Relaxed structures: P21/c La2Si2O7(100) on R-3m KLaS2(0001)

1 cell of La2Si2O7(100) on 8 of KLaS2(0001), with [010] along [1-210]; the film is strained by +4.4% and −2.3% in the plane and −0.6% along its normal. The learned potential PET-MAD placed the film on the substrate, for up to three pairs of terminations. DFT then relaxed up to 6 Å on each side of the interface, with the rest of the substrate held and the rest of the film rigid, and the same atoms of each slab alone.

The interface (24 K, 56 La, 112 O, 48 S and 32 Si atoms), relaxed in r2SCAN+rVV10:
272
Lattice="-8.5438 0 0 0 -14.7983 0 0 0 56" pbc="T T F"
K -6.442 -11.118 7.49
K -0.034 -7.419 7.49
K -2.17 -3.719 7.49
K -4.306 -0.02 7.49
S -4.309 -12.352 9.226
S -6.445 -8.652 9.226
S -0.037 -4.953 9.226
S -2.173 -1.253 9.226
S -8.521 -12.318 9.3
S -2.113 -8.618 9.3
S -4.249 -4.918 9.3
S -6.385 -1.219 9.3
La -6.429 -13.576 10.848
La -2.119 -13.556 10.752
La -4.255 -9.857 10.752
La -0.021 -9.876 10.848
La -6.391 -6.157 10.752
La -2.157 -6.176 10.848
La -8.527 -2.457 10.752
La -4.293 -2.477 10.848
S -4.246 -14.781 12.345
S -6.382 -11.082 12.345
S -2.164 -11.115 12.34
S -8.518 -7.382 12.345
S -4.3 -7.415 12.34
S -6.436 -3.716 12.34
S -2.11 -3.683 12.345
S -0.028 -0.016 12.34
K -4.272 -12.332 14.395
K 0 -12.332 14.395
K -6.408 -8.632 14.395
K -2.136 -8.632 14.395
K -4.272 -4.933 14.395
K 0 -4.933 14.395
K -6.408 -1.233 14.395
K -2.136 -1.233 14.395
S -6.408 -13.565 16.489
S -2.136 -13.565 16.489
S -4.272 -9.866 16.489
S 0 -9.866 16.489
S -6.408 -6.166 16.489
S -2.136 -6.166 16.489
S -4.272 -2.466 16.489
S 0 -2.466 16.489
La -6.408 -11.099 18.026
La -2.136 -11.099 18.026
La -4.272 -7.399 18.026
La 0 -7.399 18.026
La -6.408 -3.7 18.026
La -2.136 -3.7 18.026
La -4.272 0 18.026
La 0 0 18.026
S -4.272 -12.332 19.564
S 0 -12.332 19.564
S -6.408 -8.632 19.564
S -2.136 -8.632 19.564
S -4.272 -4.933 19.564
S 0 -4.933 19.564
S -6.408 -1.233 19.564
S -2.136 -1.233 19.564
K -6.408 -13.565 21.657
K -2.136 -13.565 21.657
K -4.272 -9.866 21.657
K 0 -9.866 21.657
K -6.408 -6.166 21.657
K -2.136 -6.166 21.657
K -4.272 -2.466 21.657
K 0 -2.466 21.657
S -8.471 -14.771 23.702
S -4.248 -14.731 23.728
S -0.071 -7.372 23.702
S -4.295 -7.332 23.728
S -6.367 -11.158 23.758
S -2.115 -11.121 23.782
S -2.176 -3.759 23.758
S -6.428 -3.721 23.782
La -6.463 -8.63 25.154
La -2.079 -1.231 25.153
La -8.503 -12.36 25.322
La -2.193 -8.62 25.265
La -0.038 -4.961 25.321
La -6.349 -1.22 25.266
La -4.216 -12.295 25.377
La -4.326 -4.896 25.376
S -0.035 -9.878 26.694
S -8.507 -2.479 26.694
S -2.061 -13.675 26.822
S -4.381 -9.685 26.817
S -6.481 -6.275 26.823
S -4.161 -2.286 26.817
S -6.262 -13.601 26.89
S -2.28 -6.203 26.889
K -6.635 -10.899 28.782
K -1.907 -3.506 28.777
K -0.446 -7.907 29.026
La -4.654 -7.404 28.963
K -8.091 -0.508 29.027
La -3.882 -0.005 28.964
O -3.478 -12.326 29.561
O -5.057 -4.926 29.559
O -4.283 -9.724 30.231
O -4.252 -2.325 30.23
O -1.943 -14.774 30.281
O -5.705 -14.56 30.263
O -7.786 -13.028 30.274
O -6.593 -7.375 30.279
O -2.831 -7.161 30.262
O -0.751 -5.627 30.272
Si -4.169 -11.295 30.602
Si -4.367 -3.896 30.602
La -1.265 -12.208 30.74
La -7.271 -4.809 30.738
Si -6.41 -13.319 31.046
O -5.631 -11.886 30.994
O -0.837 -9.736 31.028
Si -2.127 -5.92 31.045
O -2.905 -4.487 30.997
O -7.699 -2.338 31.027
Si -6.426 -7.669 31.877
Si -2.109 -0.27 31.878
O -3.247 -11.386 31.974
O -5.291 -3.986 31.972
O -7.004 -9.144 32.24
La -2.948 -8.848 32.229
O -1.531 -1.745 32.241
La -5.588 -1.449 32.228
O -4.887 -7.484 32.34
O -3.648 -0.085 32.342
Si -8.493 -9.798 32.411
Si -0.042 -2.4 32.409
O -6.402 -13.804 32.599
O -1.366 -13.824 32.647
O -7.17 -6.425 32.645
O -2.132 -6.406 32.597
O -8.46 -11.375 32.773
O -0.076 -3.977 32.772
O -0.764 -8.933 33.536
O -7.77 -1.536 33.534
La -3.777 -12.927 33.862
La -4.757 -5.526 33.861
La -8.099 -13.268 34.165
La -0.436 -5.871 34.163
O -3.421 -9.987 34.383
O -5.111 -2.589 34.382
O -5.68 -12.441 35.222
O -4.227 -7.537 35.176
O -2.856 -5.041 35.22
O -4.308 -0.14 35.178
O -1.834 -12.51 35.319
O -6.7 -5.11 35.318
Si -4.25 -9.128 35.486
Si -4.285 -1.73 35.486
O -7.87 -11.284 35.66
La -1.187 -9.933 35.707
O -5.744 -9.727 35.684
O -0.664 -3.89 35.66
La -7.348 -2.539 35.703
O -2.79 -2.328 35.689
O -7.654 -14.728 36.091
Si -6.322 -11.202 36.066
O -0.883 -7.325 36.093
Si -2.212 -3.804 36.064
Si -2.05 -12.824 36.906
O -3.38 -9.297 36.877
Si -6.484 -5.425 36.905
O -5.157 -1.899 36.876
O -1.474 -14.299 37.285
La -5.46 -14.088 37.263
O -3.597 -12.741 37.316
O -7.062 -6.9 37.283
La -3.077 -6.694 37.264
O -4.936 -5.345 37.312
Si -0.015 -7.493 37.487
Si -8.523 -0.101 37.483
O -6.104 -11.513 37.654
O -7.121 -4.185 37.749
O -2.431 -4.118 37.652
O -1.412 -11.583 37.751
O -0.046 -9.083 37.8
O -8.495 -1.69 37.794
O -7.73 -14.012 38.598
O -0.802 -6.601 38.603
La -3.771 -10.77 38.849
La -4.762 -3.37 38.847
La -8.043 -11.124 39.12
La -0.493 -3.733 39.115
O -3.457 -7.886 39.368
O -5.074 -0.487 39.364
O -4.308 -12.81 40.175
O -5.68 -10.312 40.219
O -4.227 -5.409 40.172
O -2.856 -2.912 40.217
O -1.834 -10.381 40.316
O -6.7 -2.981 40.315
Si -4.285 -14.4 40.483
Si -4.25 -6.999 40.483
O -7.87 -9.155 40.657
La -1.187 -7.804 40.703
O -5.744 -7.598 40.681
O -0.664 -1.761 40.656
La -7.348 -0.41 40.7
O -2.79 -0.199 40.686
O -7.654 -12.599 41.088
Si -6.322 -9.073 41.062
O -0.883 -5.197 41.09
Si -2.212 -1.675 41.061
O -5.157 -14.569 41.873
Si -2.05 -10.695 41.903
O -3.38 -7.168 41.874
Si -6.484 -3.296 41.902
O -1.474 -12.17 42.282
La -5.46 -11.96 42.26
O -3.597 -10.612 42.312
O -7.062 -4.771 42.28
La -3.077 -4.565 42.261
O -4.936 -3.216 42.309
Si -8.523 -12.77 42.48
Si -0.015 -5.364 42.484
O -2.431 -1.989 42.649
O -1.412 -9.454 42.748
O -6.104 -9.384 42.651
O -7.121 -2.056 42.746
O -8.495 -14.36 42.791
O -0.046 -6.954 42.797
O -7.716 -11.884 43.585
O -0.817 -4.475 43.588
La -3.731 -8.642 43.915
La -4.807 -1.241 43.913
La -8.039 -9.012 44.108
La -0.498 -1.618 44.106
O -5.156 -13.259 44.43
O -3.379 -5.858 44.43
O -4.436 -10.733 44.9
O -4.1 -3.332 44.902
O -5.835 -8.12 45.142
O -2.704 -0.72 45.138
O -1.565 -8.269 45.227
O -6.97 -0.876 45.225
Si -4.366 -12.25 45.452
Si -4.17 -4.851 45.452
La -7.289 -12.996 45.723
O -2.863 -12.825 45.669
La -1.247 -5.596 45.721
O -5.672 -5.427 45.667
Si -2.31 -14.277 46.108
O -0.683 -14.264 46.094
O -7.687 -10.502 46.114
O -7.853 -6.858 46.101
Si -6.226 -6.878 46.111
O -0.844 -3.105 46.116
O -3.623 -8.661 46.639
O -4.915 -1.26 46.645
O -5.254 -12.173 46.818
Si -2.041 -8.596 46.758
O -3.281 -4.777 46.818
Si -6.497 -1.198 46.759
La -5.486 -9.78 47.107
La -3.052 -2.38 47.104
O -1.488 -10.033 47.312
O -7.048 -2.634 47.319
Si -8.51 -10.56 47.568
Si -0.026 -3.16 47.572
O -7.03 -14.784 47.695
O -2.606 -14.673 47.661
O -1.507 -7.388 47.701
O -5.929 -7.271 47.664
O -8.488 -12.121 48.002
O -0.048 -4.72 48.01
La -0.505 -14.422 48.536
O -7.692 -9.468 48.469
La -8.03 -7.017 48.539
O -0.844 -2.066 48.472

The strained slab of P21/c La2Si2O7(100) alone (32 La, 112 O and 32 Si atoms), relaxed in r2SCAN+rVV10:
176
Lattice="-8.5438 0 0 0 -14.7983 0 0 0 33.6" pbc="T T F"
La -4.786 -7.464 7.247
La -3.749 -0.064 7.248
O -3.4 -12.382 7.297
O -5.136 -4.983 7.295
O -4.228 -9.752 7.783
O -4.308 -2.353 7.781
O -1.664 -14.613 8.135
O -5.766 -14.506 8.09
O -6.872 -7.215 8.134
O -2.769 -7.107 8.088
Si -4.236 -11.316 8.217
Si -4.3 -3.917 8.215
O -5.759 -11.857 8.437
O -2.777 -4.457 8.436
La -1.224 -12.094 8.707
La -7.312 -4.696 8.706
Si -6.313 -13.287 9.016
O -0.985 -9.708 8.955
Si -2.223 -5.888 9.015
O -7.551 -2.31 8.953
O -7.897 -13.234 9.097
O -0.639 -5.833 9.095
O -3.428 -11.379 9.673
Si -6.583 -7.605 9.691
O -4.96 -7.598 9.732
O -5.108 -3.98 9.671
O -3.576 -0.199 9.733
Si -1.952 -0.206 9.692
O -7.135 -9.065 10.118
La -3.027 -8.881 10.065
O -1.401 -1.666 10.118
La -5.509 -1.482 10.064
Si -0.102 -9.633 10.328
Si -8.434 -2.233 10.327
O -5.842 -13.601 10.55
O -2.693 -6.203 10.548
O -1.542 -13.76 10.65
O -6.995 -6.361 10.649
O -0.179 -11.152 10.876
O -8.355 -3.752 10.876
O -0.889 -8.62 11.348
O -7.646 -1.22 11.346
La -3.762 -12.871 11.692
La -4.774 -5.47 11.691
La -7.986 -13.241 11.883
La -0.552 -5.842 11.882
O -3.443 -9.996 12.191
O -5.091 -2.598 12.189
O -5.681 -12.426 13.039
O -4.228 -7.523 12.993
O -2.857 -5.026 13.037
O -4.309 -0.126 12.995
O -1.835 -12.495 13.136
O -6.7 -5.096 13.135
Si -4.251 -9.113 13.303
Si -4.286 -1.716 13.303
O -7.871 -11.269 13.477
La -1.188 -9.919 13.524
O -5.745 -9.713 13.502
O -0.665 -3.876 13.477
La -7.348 -2.524 13.52
O -2.791 -2.313 13.506
O -7.654 -14.713 13.909
Si -6.323 -11.187 13.883
O -0.884 -7.311 13.911
Si -2.213 -3.789 13.882
Si -2.051 -12.809 14.723
O -3.381 -9.283 14.694
Si -6.484 -5.41 14.722
O -5.158 -1.885 14.693
O -1.475 -14.285 15.102
La -5.461 -14.074 15.08
O -3.598 -12.726 15.133
O -7.063 -6.886 15.1
La -3.078 -6.679 15.081
O -4.937 -5.33 15.129
Si -0.016 -7.478 15.304
Si -8.523 -0.086 15.3
O -6.105 -11.498 15.471
O -2.432 -4.104 15.469
O -1.413 -11.569 15.568
O -0.047 -9.068 15.617
O -7.122 -4.17 15.566
O -8.496 -1.676 15.611
O -7.731 -13.997 16.416
O -0.803 -6.586 16.42
La -3.772 -10.756 16.666
La -4.763 -3.355 16.664
La -8.044 -11.11 16.937
La -0.494 -3.719 16.933
O -3.458 -7.871 17.185
O -5.075 -0.473 17.181
O -4.309 -12.795 17.992
O -5.681 -10.297 18.036
O -4.228 -5.394 17.99
O -2.857 -2.897 18.034
O -1.835 -10.366 18.133
O -6.7 -2.967 18.132
Si -4.286 -14.385 18.3
Si -4.251 -6.984 18.3
O -7.871 -9.14 18.474
La -1.188 -7.79 18.521
O -5.745 -7.584 18.498
O -0.665 -1.747 18.474
La -7.348 -0.395 18.517
O -2.791 -0.184 18.503
O -7.654 -12.584 18.905
Si -6.323 -9.058 18.88
O -0.884 -5.182 18.907
Si -2.213 -1.66 18.878
O -5.158 -14.554 19.691
Si -2.051 -10.68 19.72
O -3.381 -7.154 19.691
Si -6.484 -3.281 19.719
O -1.475 -12.156 20.099
La -5.461 -11.945 20.077
O -3.598 -10.597 20.13
O -7.063 -4.757 20.097
La -3.078 -4.55 20.078
O -4.937 -3.201 20.126
Si -8.523 -12.755 20.297
Si -0.016 -5.349 20.301
O -6.105 -9.369 20.468
O -2.432 -1.975 20.466
O -8.496 -14.345 20.608
O -1.413 -9.44 20.565
O -0.047 -6.939 20.614
O -7.122 -2.041 20.563
O -7.717 -11.87 21.402
O -0.818 -4.46 21.405
La -3.731 -8.627 21.733
La -4.808 -1.227 21.73
La -8.04 -8.998 21.925
La -0.499 -1.604 21.923
O -5.156 -13.244 22.247
O -3.38 -5.843 22.247
O -4.436 -10.718 22.717
O -4.101 -3.318 22.719
O -1.565 -8.254 23.044
O -5.836 -8.105 22.959
O -6.971 -0.862 23.042
O -2.705 -0.705 22.955
Si -4.367 -12.236 23.269
Si -4.17 -4.836 23.27
La -7.29 -12.982 23.54
O -2.864 -12.81 23.486
La -1.248 -5.581 23.538
O -5.673 -5.412 23.484
Si -2.311 -14.263 23.925
O -0.684 -14.249 23.911
O -7.688 -10.488 23.931
Si -6.227 -6.863 23.928
O -7.854 -6.843 23.918
O -0.845 -3.09 23.933
O -3.624 -8.646 24.456
O -4.916 -1.246 24.462
O -5.255 -12.158 24.635
Si -2.042 -8.581 24.576
O -3.282 -4.762 24.635
Si -6.498 -1.183 24.576
La -5.487 -9.765 24.924
La -3.053 -2.366 24.921
O -1.489 -10.019 25.129
O -7.049 -2.619 25.136
Si -8.511 -10.546 25.385
Si -0.027 -3.146 25.389
O -7.031 -14.77 25.512
O -2.607 -14.658 25.478
O -1.508 -7.374 25.518
O -5.93 -7.256 25.482
O -8.489 -12.106 25.819
O -0.049 -4.705 25.827
O -7.693 -9.453 26.287
O -0.844 -2.051 26.29
La -0.505 -14.407 26.354
La -8.031 -7.002 26.356
